Relaxed structures from a DFT study of these cases:
- B in place of one Ru atom in the top plane of the Ru(0001) surface
- B in place of one Ru atom 2.1 Å below the Ru(0001) surface
- B in place of one Ru atom 4.2 Å below the Ru(0001) surface

They can include metastable forms, forms that only their symmetry keeps from distorting, and reference structures, such as a clean host or a free molecule. Many lattices were held, and may come from another functional. Learned potentials proposed many of the starting structures, and made any amorphous part.

A slab (1 B and 53 Ru atoms), relaxed in rev-vdW-DF2 with the first 18 atoms held:
54
Lattice="8.127 0 0 -4.0635 7.0382 0 0 0 24.2" pbc="T T F"
Ru 0 1.564 5.5
Ru 2.709 1.564 5.5
Ru 5.418 1.564 5.5
Ru -1.355 3.91 5.5
Ru 1.354 3.91 5.5
Ru 4.064 3.91 5.5
Ru -2.709 6.256 5.5
Ru 0 6.256 5.5
Ru 2.709 6.256 5.5
Ru 1.355 0.782 7.637
Ru 4.064 0.782 7.637
Ru 6.772 0.782 7.637
Ru 0 3.128 7.637
Ru 2.709 3.128 7.637
Ru 5.418 3.128 7.637
Ru -1.355 5.474 7.637
Ru 1.355 5.474 7.637
Ru 4.064 5.474 7.637
Ru -0.002 1.564 9.756
Ru 2.71 1.564 9.756
Ru 5.418 1.564 9.756
Ru -1.355 3.91 9.755
Ru 1.354 3.909 9.756
Ru 4.064 3.91 9.755
Ru -2.709 6.255 9.755
Ru 0 6.257 9.757
Ru 2.709 6.257 9.757
Ru 1.354 0.781 11.919
Ru 4.062 0.78 11.918
Ru 6.773 0.779 11.918
Ru 0.004 3.126 11.914
Ru 2.704 3.126 11.914
Ru 5.418 3.127 11.928
Ru -1.353 5.479 11.914
Ru 1.354 5.474 11.938
Ru 4.061 5.478 11.915
Ru -1.358 3.908 14.047
Ru 4.067 3.907 14.05
Ru 0.01 1.556 14.061
Ru 2.698 1.556 14.061
Ru 5.418 1.573 14.058
Ru 1.354 3.906 14.072
Ru -2.71 6.267 14.06
Ru -0.003 6.256 14.074
Ru 2.71 6.256 14.074
B 5.423 3.158 15.608
Ru 4.044 0.748 16.117
Ru 6.788 0.749 16.117
Ru 1.353 0.779 16.136
Ru 0.032 3.126 16.114
Ru 2.672 3.125 16.115
Ru -1.341 5.495 16.114
Ru 1.353 5.472 16.116
Ru 4.047 5.495 16.114

A slab (1 B and 53 Ru atoms), relaxed in rev-vdW-DF2 with the first 18 atoms held:
54
Lattice="8.127 0 0 -4.0635 7.0382 0 0 0 24.2" pbc="T T F"
Ru 0 1.564 5.5
Ru 2.709 1.564 5.5
Ru 5.418 1.564 5.5
Ru -1.355 3.91 5.5
Ru 1.354 3.91 5.5
Ru 4.064 3.91 5.5
Ru -2.709 6.256 5.5
Ru 0 6.256 5.5
Ru 2.709 6.256 5.5
Ru 1.355 0.782 7.637
Ru 4.064 0.782 7.637
Ru 6.772 0.782 7.637
Ru 0 3.128 7.637
Ru 2.709 3.128 7.637
Ru 5.418 3.128 7.637
Ru -1.355 5.474 7.637
Ru 1.355 5.474 7.637
Ru 4.064 5.474 7.637
Ru -1.358 3.906 9.746
Ru 4.067 3.907 9.746
Ru -2.709 6.257 9.741
Ru -0.007 1.56 9.754
Ru 2.716 1.561 9.754
Ru 5.418 1.563 9.788
Ru 1.354 3.906 9.753
Ru 0.001 6.264 9.752
Ru 2.707 6.264 9.752
Ru 1.354 0.77 11.898
Ru -0.004 3.127 11.9
Ru 2.712 3.127 11.9
Ru 5.417 3.118 11.909
Ru -1.364 5.472 11.907
Ru 1.354 5.462 11.888
Ru 4.072 5.472 11.907
Ru 4.097 0.797 11.98
Ru 6.738 0.797 11.98
Ru 0.04 1.577 14.026
Ru 2.668 1.577 14.026
Ru -1.358 3.899 14.038
Ru 1.354 3.902 14.044
Ru 4.065 3.899 14.038
Ru -0.017 6.196 14.031
Ru 2.724 6.197 14.031
Ru -2.71 6.254 14.047
B 5.416 0.941 14.096
Ru 4.129 0.834 15.956
Ru 6.705 0.833 15.956
Ru 5.418 3.161 16.05
Ru 1.354 0.8 16.099
Ru 0.007 3.127 16.088
Ru 2.7 3.128 16.088
Ru 1.354 5.442 16.099
Ru -1.342 5.478 16.104
Ru 4.049 5.478 16.104

A slab (1 B and 53 Ru atoms), relaxed in rev-vdW-DF2 with the first 18 atoms held:
54
Lattice="8.127 0 0 -4.0635 7.0382 0 0 0 24.2" pbc="T T F"
Ru 0 1.564 5.5
Ru 2.709 1.564 5.5
Ru 5.418 1.564 5.5
Ru -1.355 3.91 5.5
Ru 1.354 3.91 5.5
Ru 4.064 3.91 5.5
Ru -2.709 6.256 5.5
Ru 0 6.256 5.5
Ru 2.709 6.256 5.5
Ru 1.355 0.782 7.637
Ru 4.064 0.782 7.637
Ru 6.772 0.782 7.637
Ru 0 3.128 7.637
Ru 2.709 3.128 7.637
Ru 5.418 3.128 7.637
Ru -1.355 5.474 7.637
Ru 1.355 5.474 7.637
Ru 4.064 5.474 7.637
Ru 0 1.57 9.741
Ru 5.421 1.562 9.735
Ru -2.71 6.257 9.748
Ru 2.704 6.253 9.741
Ru 2.711 1.592 9.786
Ru -1.353 3.916 9.751
Ru 1.373 3.9 9.768
Ru 4.041 3.894 9.786
Ru -0.005 6.252 9.751
B 3.246 2.818 11.651
Ru 1.319 0.762 11.905
Ru 4.081 0.763 11.91
Ru 6.771 0.782 11.902
Ru -0.006 3.124 11.91
Ru 5.443 3.122 11.91
Ru -1.36 5.477 11.908
Ru 1.355 5.481 11.91
Ru 4.063 5.514 11.905
Ru -0.013 1.57 14.04
Ru 2.693 1.622 13.993
Ru 5.42 1.563 14.048
Ru -1.362 3.921 14.038
Ru 1.367 3.902 14.03
Ru 4.005 3.895 13.993
Ru -2.713 6.258 14.042
Ru -0.013 6.257 14.037
Ru 2.698 6.264 14.04
Ru 1.364 0.793 16.072
Ru 4.038 0.793 16.074
Ru 6.761 0.788 16.097
Ru -0.005 3.144 16.085
Ru 2.698 3.135 16.077
Ru 5.396 3.144 16.075
Ru -1.365 5.481 16.089
Ru 1.338 5.47 16.085
Ru 4.059 5.46 16.073
